Relaxed point defects in AgNaMoO4 (Imma)

Each is one defect in a periodic cell, named by the atoms that it adds and removes. Nearby atoms may have rearranged, and its site needn't be the most stable one. Unless it was free, the lattice is the bulk crystal's, which may come from another functional.

Ag in place of one O atom (Ag13Mo12Na12O47, charge -1), relaxed in r2SCAN:
84
Lattice="0 -6.3001 9.1244 0 6.3001 9.1244 -10.1194 3.15 4.5622" pbc="T T T"
O -1.505 -1.618 4.198
O -2.091 1.503 4.565
Ag -6.772 3.116 4.597
O -4.943 1.497 4.706
Mo -3.454 1.537 5.686
O -10.049 3.007 6.634
O -3.458 3.047 6.625
Na -1.761 -1.671 6.718
O -0.277 0.031 6.748
O -0.236 3.106 6.71
O -3.428 0.116 6.765
O -0.008 -3.261 6.946
Na -5.046 -1.568 6.958
O -6.755 3.029 6.954
O -6.683 0.134 7.153
Mo -0.678 1.579 7.519
Mo -6.718 1.632 8.071
O -1.74 1.599 8.939
O -1.427 -4.74 8.979
Ag -10.024 3.28 8.982
Ag -3.474 -0.046 9.144
O -8.169 1.616 9.087
O -5.257 1.665 9.08
Ag -3.431 3.29 9.087
O -5.28 4.744 9.128
O -8.192 4.757 9.147
Ag -3.336 6.29 9.111
Ag -3.38 -3.189 9.17
O -1.405 4.684 9.199
O -1.522 -1.548 9.291
O -5.301 -1.563 9.351
Mo -6.729 4.735 10.165
Mo -0.052 -1.568 10.274
Mo -6.746 -1.566 10.373
O -6.72 3.283 11.17
O -6.71 6.162 11.209
O -0.034 -3.038 11.294
Na -1.628 1.571 11.33
Na -1.672 -4.741 11.352
O -6.743 -3.039 11.359
O -6.745 -0.106 11.391
Na -5.042 1.633 11.42
Na -8.463 1.677 11.435
O -3.274 6.163 11.449
Na -8.437 7.769 11.42
O -3.395 -3.021 11.5
O -3.398 -0.096 11.525
O -3.277 3.224 11.499
Na -5.044 7.809 11.458
Mo -10.106 -1.577 12.507
Mo -3.412 -1.561 12.528
Mo -3.066 4.705 12.466
Ag -8.538 4.538 13.312
O -8.652 -1.578 13.514
O -4.862 -1.563 13.538
O -1.965 -1.538 13.547
Ag -0.052 -3.139 13.569
Ag -6.801 0.159 13.717
O -4.253 4.715 13.738
O -8.64 7.881 13.703
O -8.787 1.521 13.762
O -4.8 1.598 13.823
Ag -6.326 3.301 13.812
Ag -6.493 6.073 13.804
O -1.921 1.606 13.858
Mo -10.051 7.835 14.754
Mo -3.364 1.582 14.867
O -9.992 6.364 15.76
Na -8.41 -1.55 15.895
Na -5.102 -1.558 15.906
Na -1.752 -1.495 15.912
O -3.393 0.108 15.855
O -10.079 3.044 15.869
O -0.001 0.131 16.02
O -3.368 2.991 15.957
O -6.746 0.173 16.058
Na -8.274 4.711 16.141
O -6.656 3.044 16.321
Mo -6.717 1.54 17.218
O -5.259 1.486 18.232
O -8.19 1.554 18.203
Ag -10.113 3.121 18.229
Ag -9.984 6.22 18.206
O -8.199 4.739 18.478

Ag in place of one Mo atom (Ag13Mo11Na12O48, charge -5), loosely relaxed in r2SCAN:
84
Lattice="0 -6.3001 9.1244 0 6.3001 9.1244 -10.1194 3.15 4.5622" pbc="T T T"
O -0.006 -0.117 2.227
Na -4.991 1.562 2.276
O -1.886 -1.678 4.419
Ag -0.001 0.138 4.453
O -2.317 1.539 4.473
Ag -0.004 -3.069 4.644
O -5.156 1.461 4.593
Mo -3.652 1.524 5.584
O -3.632 3.023 6.531
O -0.005 3.413 6.534
O -3.547 0.103 6.636
Na -5.124 4.702 6.841
Na -1.674 -1.344 6.872
O -6.819 3.006 6.884
Na -1.781 4.56 6.884
O -0.002 -3.227 7.023
O -6.718 0.066 7.028
Mo -6.808 1.562 7.96
O -8.242 1.473 8.971
Ag -3.281 3.001 9.042
O -7.798 4.679 9.037
O -1.457 -4.681 9.064
Ag -3.339 -2.984 9.133
Ag -3.479 -0.028 9.101
O -5.44 1.627 9.051
Ag -10.117 6.17 9.117
O -5.318 -1.468 9.25
O -1.903 1.397 9.221
O -4.958 4.606 9.164
O -1.437 4.805 9.268
O -1.41 -1.696 9.381
Mo -6.465 4.674 10.15
Mo -6.781 -1.525 10.265
Mo -0.007 4.728 10.292
O -10.11 3.081 11.038
O -6.488 6.177 11.089
O -6.568 3.26 11.214
O -6.712 -2.987 11.271
O -6.819 -0.093 11.321
Na -5.028 1.601 11.347
O -0.003 3.271 11.316
Na -1.706 -4.705 11.413
Na -1.67 1.531 11.401
Na -8.438 1.793 11.428
Na -8.344 7.709 11.447
O -3.466 -2.978 11.529
O -0.001 -0.174 11.482
O -3.304 6.156 11.452
O -3.532 -0.089 11.637
O -3.388 3.213 11.585
Mo -3.312 4.708 12.523
Ag -10.111 4.781 12.524
Mo -3.568 -1.551 12.613
Mo -10.118 -1.514 12.606
O -8.659 -1.524 13.627
O -5.066 -1.542 13.59
O -4.691 4.761 13.603
Ag -6.832 6.17 13.61
Ag -6.864 -3.152 13.655
O -2.181 -1.479 13.665
Ag -6.771 0.164 13.7
Ag -6.656 3.137 13.665
O -1.88 1.57 13.835
O -4.801 1.678 13.817
O -8.222 4.582 13.796
O -8.697 7.959 13.831
Ag 0 -0.408 13.858
O -8.688 1.468 13.948
Mo -3.337 1.622 14.829
Mo -10.112 1.543 14.973
O -3.401 0.159 15.834
O -3.3 3.055 15.884
Na -5.087 4.743 15.901
Na -8.413 -1.558 15.973
O -10.112 0.083 16.028
Na -8.455 4.69 15.975
O -6.649 0.165 16.101
O -6.591 3.059 16.192
Mo -6.55 1.601 17.174
Ag -3.26 0.002 18.22
O -5.052 1.61 18.152
O -7.937 1.675 18.228
O -8.237 4.723 18.395
O -10.112 3.373 20.678

Ag in place of one Mo atom (Ag13Mo11Na12O48, charge -4, atomic moments summing to 0.9 μB), loosely relaxed in r2SCAN:
84
Lattice="0 -6.3001 9.1244 0 6.3001 9.1244 -10.1194 3.15 4.5622" pbc="T T T"
O -0.003 -0.091 2.249
Na -4.999 1.552 2.281
O -1.813 -1.641 4.407
Ag -0.004 0.203 4.519
O -2.29 1.524 4.483
O -5.145 1.45 4.611
Mo -3.636 1.517 5.591
O -3.607 3.015 6.539
O -0.006 3.288 6.561
O -3.526 0.103 6.652
Na -5.119 4.699 6.85
Na -1.687 -1.394 6.862
O -6.823 3.008 6.886
Na -1.752 4.557 6.873
O 0 -3.229 6.987
O -6.75 0.082 7.034
Mo -6.853 1.576 7.971
O -1.448 -4.693 9.023
O -8.313 1.512 8.963
Ag -3.276 2.984 9.049
Ag -3.349 -3.01 9.143
Ag -3.457 -0.006 9.111
O -5.489 1.627 9.066
O -7.828 4.663 9.051
Ag -10.115 6.215 9.102
O -1.848 1.4 9.202
O -4.971 4.595 9.181
O -5.285 -1.456 9.266
O -1.426 4.817 9.27
O -1.406 -1.707 9.377
Mo -6.482 4.666 10.157
Mo -6.752 -1.52 10.275
Mo -0.004 4.76 10.309
O -6.514 6.169 11.095
O -10.115 3.113 11.16
O -6.588 3.26 11.23
O -6.705 -2.989 11.27
O -6.803 -0.092 11.337
O -0.002 3.282 11.295
Na -1.706 -4.704 11.392
Na -1.671 1.537 11.393
Na -5.022 1.613 11.359
Na -8.424 1.752 11.419
Na -8.375 7.704 11.431
O -3.449 -2.979 11.533
O -0.002 -0.168 11.455
O -3.297 6.159 11.452
O -3.515 -0.088 11.644
O -3.361 3.233 11.59
Ag -10.112 4.748 12.453
Mo -3.269 4.723 12.532
Mo -3.526 -1.552 12.616
Mo -10.117 -1.528 12.56
O -5.015 -1.553 13.602
O -8.669 -1.538 13.589
O -2.114 -1.482 13.648
O -4.643 4.767 13.618
Ag -6.838 6.153 13.615
Ag -6.845 -3.152 13.654
Ag -6.762 0.136 13.71
Ag -0.002 3.127 13.715
Ag -6.671 3.159 13.673
Ag -0.001 -0.272 13.8
O -1.914 1.585 13.835
O -4.833 1.689 13.83
O -8.273 4.581 13.771
O -8.704 7.97 13.831
O -8.691 1.457 13.946
Mo -3.366 1.629 14.838
Mo -10.112 1.534 14.972
O -3.412 0.161 15.834
O -3.318 3.058 15.899
Na -5.095 4.757 15.918
Na -8.408 -1.556 15.959
O -10.112 0.076 16.032
Na -8.451 4.691 15.961
O -6.666 0.167 16.104
O -6.608 3.06 16.198
Mo -6.592 1.601 17.178
Ag -3.279 0 18.218
O -5.102 1.603 18.161
O -8.004 1.671 18.209
O -8.204 4.736 18.396
O -10.115 3.347 20.634

Mo in place of one O atom (Ag12Mo13Na12O47, charge +2), loosely relaxed in r2SCAN:
84
Lattice="0 -6.3001 9.1244 0 6.3001 9.1244 -10.1194 3.15 4.5622" pbc="T T T"
O 0.001 -0.138 1.973
Na -1.651 1.565 2.271
O -1.933 -1.783 4.353
O -1.877 0.957 4.677
O -4.701 1.798 4.652
Mo -3.435 1.314 5.779
Mo -1.073 1.951 6.157
Na -1.749 -1.702 6.696
O -0.312 0.216 6.692
O -3.555 -0.072 6.843
O -6.713 0.15 6.846
Na -8.451 4.716 6.831
O -2.7 2.797 6.857
O -6.749 3.062 6.864
Mo -6.683 1.6 7.879
Mo -0.431 0.916 8.506
O -5.194 1.632 8.828
Ag -9.984 2.793 8.86
O -1.445 -4.584 8.975
O -0.982 -1.056 8.969
O -8.061 1.564 8.992
Ag -3.44 3.356 9.111
O -1.372 4.606 9.08
Ag -3.379 -3.149 9.152
O -5.352 -1.591 9.219
Ag -3.544 -0.155 9.21
Ag -3.374 6.314 9.157
O -8.284 4.642 9.292
O -5.405 4.675 9.267
O -1.827 1.566 9.358
Mo -6.77 -1.548 10.28
Mo -6.832 4.699 10.31
O -0.03 -2.98 11.238
O -6.733 -2.984 11.326
O -6.726 -0.086 11.286
Na -8.385 1.572 11.347
O -6.823 6.2 11.275
Na -5.044 -4.717 11.392
Na -5.091 1.582 11.37
O -6.808 3.277 11.389
O -3.303 6.16 11.432
O -3.338 -3.014 11.458
O -3.381 -0.103 11.533
O -10.061 -0.041 11.505
O -3.542 3.273 11.503
Na -1.834 1.681 11.638
Mo -3.411 -1.578 12.528
Mo -10.096 -1.487 12.547
Mo -3.387 4.726 12.493
O -9.036 4.797 13.478
O -4.852 -1.573 13.559
O -2.005 -1.562 13.59
O -8.669 -1.473 13.586
O -4.798 4.892 13.566
Ag -6.791 6.255 13.623
Ag -6.749 -3.154 13.66
Ag -6.676 -0.052 13.677
Ag -0.033 0.089 13.746
Ag -6.627 3.265 13.681
O -8.61 7.791 13.727
O -4.82 1.598 13.839
O -1.945 1.516 13.97
O -8.391 1.62 14.01
Mo -10.083 7.803 14.718
Mo -9.912 1.647 14.874
Mo -3.432 1.574 14.927
Na -1.743 -1.262 15.934
O -3.431 3.035 15.941
O -10.111 6.428 15.851
Na -5.169 -1.513 16.001
O -3.513 0.129 15.974
O -9.964 3.039 15.951
O -6.713 3.049 16.002
Na -5.139 4.661 15.985
Na -8.382 4.8 16.014
O -6.785 0.141 16.102
Mo -6.704 1.624 17.068
O -5.279 1.604 18.106
O -8.146 1.731 18.101
Ag -10.101 6.233 18.239
Ag -9.861 0.356 18.275
O -8.226 4.759 18.39
Na -8.355 1.706 20.515
O -10.08 3.336 20.672

Mo in place of one O atom (Ag12Mo13Na12O47, charge -2), loosely relaxed in r2SCAN:
84
Lattice="0 -6.3001 9.1244 0 6.3001 9.1244 -10.1194 3.15 4.5622" pbc="T T T"
Na -1.649 1.599 2.319
Na -5.037 1.509 2.41
O -1.76 -1.591 4.296
O -1.98 1.606 4.634
Ag -6.692 3.177 4.615
O -4.845 1.628 4.702
Mo -3.399 1.594 5.696
O -0.217 -0.06 6.679
O -3.406 0.114 6.678
O -9.994 3.027 6.741
O -3.383 3.056 6.723
Na -1.761 -1.638 6.821
Na -5.079 -1.481 6.758
O -0.088 -3.389 6.866
O -6.618 0.244 6.947
Na -1.537 4.556 6.899
O -6.705 3.15 6.964
Mo -0.162 1.256 7.975
Mo -6.684 1.673 7.966
O -8.16 1.555 8.943
O -1.697 1.476 8.967
O -5.265 1.664 9.022
Ag -10.053 3.244 9.049
O -1.334 -4.739 9.074
Ag -3.565 -3.298 9.142
Ag -10.101 0.025 9.137
Ag -3.504 0.023 9.098
Ag -3.301 3.199 9.065
O -8.051 4.821 9.11
O -5.162 4.835 9.165
O -1.906 -1.752 9.257
O -5.378 -1.472 9.307
O -1.317 4.728 9.292
Ag -10.097 6.173 9.334
Mo -0.416 -1.733 10.247
Mo -6.632 4.774 10.165
Mo -6.753 -1.527 10.415
O -6.639 3.255 11.061
O -0.118 -0.038 11.164
Na -1.688 1.606 11.313
Na -8.467 1.662 11.272
O -6.647 6.15 11.297
O -6.67 -3.017 11.381
O -6.741 -0.059 11.418
Na -5.019 1.578 11.375
O -3.331 3.285 11.438
O -3.268 6.231 11.427
Na -8.375 7.854 11.453
O -3.379 -3.021 11.589
O -3.376 -0.127 11.557
O -9.865 6.051 11.687
Mo -3.227 4.757 12.44
Mo -10.071 -1.621 12.523
Mo -3.387 -1.559 12.603
Ag -7.769 5.613 13.393
O -8.575 -1.551 13.474
O -9.157 1.388 13.459
O -4.84 -1.521 13.605
O -1.928 -1.55 13.618
Ag -0.015 -0.072 13.615
Ag -6.359 3.346 13.639
O -4.569 4.782 13.558
Ag -6.967 0.528 13.73
O -4.72 1.553 13.745
O -1.855 1.57 13.796
O -8.527 7.859 13.851
Mo -8.979 3.247 14.127
Mo -3.306 1.562 14.809
Mo -9.988 7.855 14.86
O -3.391 3.027 15.809
Na -8.387 -1.462 15.896
Na -5.034 -1.478 15.932
O -3.301 0.13 15.873
O -10.015 6.404 15.897
O -10.105 0.124 15.985
O -6.733 0.288 16.049
O -6.766 3.156 16.38
Na -8.201 4.984 16.367
Mo -6.777 1.623 17.238
Ag -3.24 0.023 18.21
O -8.241 1.57 18.235
O -5.317 1.562 18.258
O -8.258 4.74 18.602
O -10.091 3.187 20.676

Mo in place of one O atom (Ag12Mo13Na12O47, charge -4), loosely relaxed in r2SCAN:
84
Lattice="0 -6.3001 9.1244 0 6.3001 9.1244 -10.1194 3.15 4.5622" pbc="T T T"
Na -5.045 1.51 2.415
O -1.83 -1.614 4.34
O -2.038 1.584 4.637
Ag -6.715 3.152 4.614
O -4.897 1.61 4.703
Mo -3.447 1.581 5.695
O -0.238 -0.097 6.627
O -3.447 0.093 6.664
O -3.418 3.055 6.709
O -10.023 3.117 6.765
Na -1.749 -1.666 6.858
Na -1.524 4.571 6.921
O -6.629 0.24 6.988
O -6.702 3.151 6.994
Mo -0.157 1.207 7.957
Mo -6.693 1.676 7.997
O -1.703 1.515 8.939
O -8.177 1.581 8.965
Ag -10.069 3.287 9.042
O -1.197 -4.57 9.148
Ag -3.56 -3.321 9.125
Ag -10.053 0.074 9.1
Ag -3.522 0.073 9.09
O -5.269 1.658 9.05
Ag -3.307 3.202 9.06
O -8.022 4.875 9.061
O -5.114 4.861 9.147
O -2.053 -1.737 9.233
O -5.371 -1.533 9.223
O -1.357 4.794 9.285
Ag -10.1 6.213 9.365
Mo -6.609 4.81 10.12
Mo -0.56 -1.744 10.263
Mo -6.755 -1.581 10.322
O -6.637 3.267 10.949
O -0.218 -0.049 11.158
O -6.672 -3.042 11.344
O -6.752 -0.1 11.281
Na -1.675 1.62 11.304
Na -8.467 1.661 11.317
O -6.636 6.141 11.306
O -10.11 -0.233 11.358
Na -5.072 1.564 11.429
O -3.328 3.274 11.433
Na -1.67 -4.649 11.483
O -3.445 -0.135 11.513
O -3.277 6.228 11.465
Na -8.364 7.832 11.472
O -0.092 -2.933 11.607
O -9.835 6.03 11.634
O -3.413 -3.017 11.663
Mo -3.274 4.734 12.458
Mo -9.952 -1.511 12.575
Mo -3.482 -1.52 12.619
O -8.43 -1.488 13.502
O -9.39 1.173 13.499
Ag -6.448 3.269 13.538
O -4.655 4.723 13.528
Ag -7.865 5.572 13.475
O -4.959 -1.506 13.59
O -2.075 -1.446 13.69
Ag -6.984 0.657 13.718
O -4.424 1.413 13.709
O -1.616 1.514 13.834
O -8.562 7.908 13.877
Mo -9.051 3.126 14.087
Mo -3.096 1.495 14.826
Mo -10.03 7.943 14.867
O -3.302 3.003 15.754
Na -5.088 4.77 15.842
Na -5.013 -1.443 15.92
Na -8.421 -1.345 15.894
O -10.061 6.49 15.892
O -3.178 0.096 15.953
O -6.668 0.252 16.089
O -6.639 3.089 16.313
Na -8.229 4.929 16.283
Mo -6.677 1.607 17.248
Ag -10.09 2.885 18.117
Ag -3.169 0.087 18.256
O -5.223 1.544 18.295
O -8.137 1.614 18.257
O -8.257 4.678 18.506
O -10.03 3.25 20.825

Mo in place of one O atom (Ag12Mo13Na12O47, charge +3, atomic moments summing to 0.9 μB), loosely relaxed in r2SCAN:
84
Lattice="0 -6.3001 9.1244 0 6.3001 9.1244 -10.1194 3.15 4.5622" pbc="T T T"
Na -1.668 1.504 2.206
O -2.034 -1.723 4.345
O -1.612 1.032 4.668
O -4.443 1.894 4.709
Mo -3.164 1.332 5.789
Mo -0.686 1.921 6.155
O -10.112 2.999 6.455
Na -1.736 -1.743 6.688
O -6.764 3.104 6.724
O -3.432 -0.055 6.813
O -0.167 0.089 6.765
O -2.404 2.758 6.828
O -6.728 0.221 6.989
Mo -6.637 1.755 7.88
Mo -0.416 0.801 8.534
O -5.099 1.836 8.758
Ag -10.048 2.617 8.775
O -1.44 -4.603 8.909
O -0.982 -1.163 8.985
O -7.973 1.869 9.041
Ag -3.352 -3.16 9.109
Ag -3.393 3.331 9.068
O -1.454 4.564 9.118
Ag -3.441 6.247 9.142
O -5.275 -1.579 9.222
Ag -3.578 -0.094 9.231
O -6.002 4.724 9.165
O -1.832 1.463 9.342
O -8.872 4.984 9.857
Mo -0.005 4.604 10.147
Mo -6.713 -1.531 10.262
Mo -7.132 4.802 10.478
O -0.025 -3.107 11.166
O -6.702 -0.043 11.225
O -6.676 -2.948 11.34
O -0.023 3.269 11.343
Na -5.021 -4.705 11.393
O -3.361 -3.018 11.412
O -10.078 -0.115 11.379
Na -8.42 1.557 11.353
Na -5.129 1.626 11.417
O -6.765 6.241 11.438
O -3.368 6.17 11.408
O -3.593 3.281 11.476
O -6.911 3.361 11.475
O -3.293 -0.158 11.586
Na -1.872 1.689 11.622
Mo -3.364 -1.643 12.54
Mo -10.107 -1.534 12.466
Mo -3.481 4.736 12.474
O -8.668 -1.485 13.479
Ag -6.643 -3.181 13.6
O -1.933 -1.758 13.618
O -4.802 -1.547 13.558
Ag -6.663 -0.092 13.641
O -9.034 4.685 13.555
O -4.883 4.897 13.557
O -8.68 7.676 13.694
O -4.864 1.593 13.836
Ag -6.681 3.286 13.773
Ag -6.7 6.406 13.771
O -1.988 1.455 13.942
O -8.378 1.556 13.96
Mo -9.882 1.552 14.849
Mo -3.467 1.547 14.912
Na -8.481 -1.616 15.799
Na -1.787 -1.297 15.942
O -3.44 3.02 15.902
Na -5.233 -1.465 16.017
O -3.549 0.111 15.979
O -9.917 2.915 15.968
Na -5.111 4.701 15.995
Na -8.376 4.797 15.991
O -6.856 0.171 16.069
O -6.734 3.057 16.094
Mo -6.702 1.597 17.109
Ag -10.039 0.624 18.018
O -5.235 1.552 18.09
O -8.082 1.631 18.235
Ag -10.118 6.201 18.206
Ag -10.099 3.379 18.295
O -8.158 4.75 18.365
Na -8.313 1.757 20.546
O -10.102 3.249 20.643

Mo in place of one O atom (Ag12Mo13Na12O47, charge +1, atomic moments summing to 0.8 μB), loosely relaxed in r2SCAN:
84
Lattice="0 -6.3001 9.1244 0 6.3001 9.1244 -10.1194 3.15 4.5622" pbc="T T T"
O -1.664 -1.774 4.256
O -2.299 0.734 4.536
O -5.055 1.785 4.707
Mo -3.769 1.026 5.702
Mo -1.431 1.753 6.098
O -0.443 0.197 6.627
O -10.052 3.032 6.601
Na -1.766 -1.712 6.694
O -3.065 2.651 6.699
Na -5.034 4.63 6.828
O -6.702 0.152 6.921
O -6.755 3.059 6.964
O -3.631 -0.114 7.078
Mo -6.766 1.599 7.971
Mo -0.43 1.055 8.425
O -1.015 -0.923 8.926
Ag -9.861 3.282 8.893
O -1.453 -4.625 8.965
O -8.223 1.567 8.984
O -5.355 1.624 9.028
Ag -3.395 3.247 9.136
O -1.378 4.686 9.134
Ag -3.382 -3.152 9.166
O -7.939 4.701 9.212
O -5.346 -1.67 9.278
Ag -3.536 -0.087 9.285
O -5.143 4.674 9.323
O -1.736 1.722 9.388
Mo -6.791 -1.601 10.29
Mo -6.599 4.711 10.338
O -0.073 -2.932 11.067
O -6.799 -3.046 11.311
O -6.743 -0.133 11.3
O -6.651 6.209 11.303
O -3.164 6.174 11.297
Na -5.027 -4.681 11.44
Na -1.613 -4.687 11.4
Na -8.378 1.58 11.351
Na -5.08 1.6 11.424
O -6.732 3.279 11.413
O -3.309 -3.001 11.471
O -10.062 -0.043 11.55
O -3.348 -0.048 11.517
Na -1.838 1.808 11.667
O -3.635 3.458 11.765
Mo -10.105 -1.523 12.535
Mo -3.369 -1.538 12.51
Mo -3.19 4.948 12.585
O -8.941 4.795 13.336
O -4.803 -1.544 13.534
O -8.67 -1.549 13.569
O -1.97 -1.493 13.569
Ag -6.83 -3.069 13.7
Ag -6.67 -0.056 13.658
Ag -0.028 -0.018 13.717
Ag -6.605 3.298 13.688
Ag -6.85 6.187 13.663
O -8.627 7.815 13.712
O -4.835 1.614 13.842
O -4.487 5.377 13.798
O -8.403 1.639 13.899
O -1.948 1.553 13.947
Mo -10.069 7.843 14.742
Mo -9.923 1.727 14.778
Mo -3.424 1.56 14.908
O -10.076 6.419 15.803
Na -8.406 -1.525 15.911
Na -1.717 -1.436 15.937
O -3.463 0.081 15.902
O -9.914 3.049 15.941
O -6.692 0.091 16.033
O -6.757 3.005 15.987
O -3.429 3.002 15.958
Na -8.389 4.793 15.996
Na -5.165 4.6 16.083
Mo -6.741 1.554 17.034
O -8.212 1.538 18.034
O -5.336 1.582 18.093
Ag -3.327 0.05 18.193
Ag -10.028 6.208 18.244
Ag -9.934 0.073 18.319
O -8.223 4.711 18.362
Na -8.37 1.579 20.492
O -10.107 3.325 20.622

Mo in place of one O atom (Ag12Mo13Na12O47, charge -1, atomic moments summing to 0.9 μB), loosely relaxed in r2SCAN:
84
Lattice="0 -6.3001 9.1244 0 6.3001 9.1244 -10.1194 3.15 4.5622" pbc="T T T"
Na -1.664 1.567 2.314
Na -5.048 1.508 2.41
O -1.756 -1.572 4.305
Ag -6.68 3.165 4.617
O -4.801 1.638 4.699
O -1.931 1.598 4.655
Mo -3.366 1.597 5.703
O -0.173 -0.035 6.713
O -3.37 0.12 6.693
O -9.998 3.014 6.705
O -3.351 3.053 6.739
Na -1.765 -1.651 6.789
Na -5.067 -1.484 6.761
O -0.07 -3.361 6.879
O -6.583 0.255 6.946
Na -1.576 4.619 6.883
O -6.689 3.148 6.958
Mo -0.213 1.295 7.92
Mo -6.662 1.679 7.968
O -8.147 1.556 8.935
O -1.654 1.518 8.962
O -5.242 1.68 9.03
Ag -10.034 3.213 9.02
O -1.346 -4.715 9.073
Ag -3.578 -3.298 9.141
Ag -10.112 0.017 9.138
Ag -3.516 0.035 9.108
Ag -3.342 3.255 9.075
O -8.102 4.803 9.126
O -1.907 -1.722 9.232
O -5.209 4.864 9.168
O -5.378 -1.49 9.306
O -1.33 4.708 9.276
Ag -10.109 6.196 9.272
Mo -0.436 -1.771 10.233
Mo -6.672 4.776 10.174
Mo -6.742 -1.535 10.427
O -6.657 3.254 11.068
O -0.071 -0.06 11.168
Na -8.418 1.594 11.25
O -6.698 6.148 11.311
O -6.668 -3.021 11.397
O -6.709 -0.065 11.429
Na -4.999 1.583 11.386
Na -1.682 1.596 11.362
O -3.307 3.28 11.439
O -3.288 6.218 11.431
Na -8.394 7.871 11.45
O -3.346 -0.124 11.543
O -3.347 -3.017 11.577
O -9.935 6.061 11.659
Mo -3.227 4.749 12.446
Mo -10.073 -1.604 12.532
Mo -3.359 -1.557 12.594
Ag -7.83 5.584 13.376
O -8.581 -1.555 13.486
O -9.119 1.381 13.465
O -4.803 -1.527 13.603
O -1.892 -1.549 13.603
Ag -6.356 3.34 13.644
O -4.573 4.751 13.559
Ag -0.007 -0.033 13.665
Ag -6.919 0.488 13.728
O -4.719 1.556 13.751
O -1.854 1.567 13.812
O -8.535 7.821 13.834
Mo -8.958 3.181 14.166
Mo -3.31 1.561 14.822
Mo -9.999 7.836 14.84
O -3.393 3.026 15.818
Na -8.379 -1.491 15.894
Na -5.036 -1.471 15.927
O -10.116 0.086 15.945
O -3.311 0.13 15.885
O -10.028 6.391 15.89
O -6.765 0.293 16.051
O -6.841 3.162 16.358
Na -8.178 5.045 16.401
Mo -6.817 1.634 17.231
Ag -3.264 0.043 18.219
O -8.278 1.562 18.237
O -5.358 1.589 18.246
O -8.252 4.746 18.62
O -10.102 3.202 20.691

Mo in place of one O atom (Ag12Mo13Na12O47, charge -3, atomic moments summing to 0.8 μB), loosely relaxed in r2SCAN:
84
Lattice="0 -6.3001 9.1244 0 6.3001 9.1244 -10.1194 3.15 4.5622" pbc="T T T"
Na -1.663 1.614 2.343
Na -5.044 1.513 2.409
O -1.804 -1.605 4.313
O -2.004 1.598 4.636
Ag -6.695 3.169 4.616
O -4.867 1.624 4.695
Mo -3.421 1.587 5.693
O -0.235 -0.09 6.649
O -3.431 0.098 6.658
O -3.399 3.051 6.72
O -0.018 -3.387 6.824
Na -1.76 -1.659 6.838
O -10.008 3.076 6.753
Na -1.539 4.579 6.92
O -6.629 0.239 6.967
O -6.704 3.146 6.985
Mo -0.156 1.23 7.952
Mo -6.691 1.67 7.985
O -1.698 1.478 8.947
O -8.168 1.566 8.961
O -5.266 1.654 9.035
Ag -10.064 3.253 9.046
O -1.24 -4.617 9.127
Ag -3.563 -3.316 9.135
Ag -3.519 0.048 9.091
Ag -10.079 0.055 9.12
Ag -3.306 3.19 9.06
O -8.042 4.856 9.07
O -5.136 4.864 9.139
O -2.001 -1.743 9.241
O -5.374 -1.495 9.267
O -1.341 4.767 9.293
Ag -10.097 6.182 9.347
Mo -6.622 4.8 10.123
Mo -0.515 -1.764 10.263
Mo -6.754 -1.546 10.369
O -6.631 3.263 10.974
O -0.173 -0.066 11.162
Na -1.672 1.601 11.299
Na -8.468 1.661 11.309
O -6.647 6.147 11.291
O -6.67 -3.023 11.36
O -6.745 -0.076 11.356
Na -5.036 1.564 11.4
O -3.323 3.269 11.427
O -3.276 6.222 11.437
O -0.047 -2.993 11.53
O -3.404 -0.135 11.544
Na -8.368 7.849 11.465
O -3.384 -3.021 11.637
O -9.854 6.047 11.664
Mo -3.255 4.737 12.44
Mo -9.99 -1.552 12.561
Mo -3.427 -1.542 12.623
Ag -7.862 5.603 13.431
O -8.478 -1.52 13.495
O -9.289 1.234 13.491
Ag -6.41 3.329 13.539
O -4.621 4.741 13.529
O -4.893 -1.523 13.606
O -1.997 -1.498 13.673
Ag -6.963 0.655 13.732
O -4.544 1.442 13.73
O -1.713 1.53 13.818
O -8.545 7.893 13.866
Mo -9.005 3.15 14.102
Mo -3.181 1.516 14.822
Mo -10.011 7.904 14.864
O -3.346 3.014 15.765
Na -5.024 -1.454 15.922
Na -8.399 -1.401 15.893
O -3.218 0.11 15.934
Na -5.088 4.785 15.851
O -10.046 6.459 15.9
O -6.704 0.288 16.079
Na -8.23 4.962 16.315
O -6.728 3.142 16.353
Mo -6.741 1.635 17.247
Ag -3.201 0.065 18.238
Ag -10.11 2.975 18.169
O -8.203 1.607 18.256
O -5.28 1.582 18.274
O -8.254 4.715 18.547
O -10.061 3.222 20.779
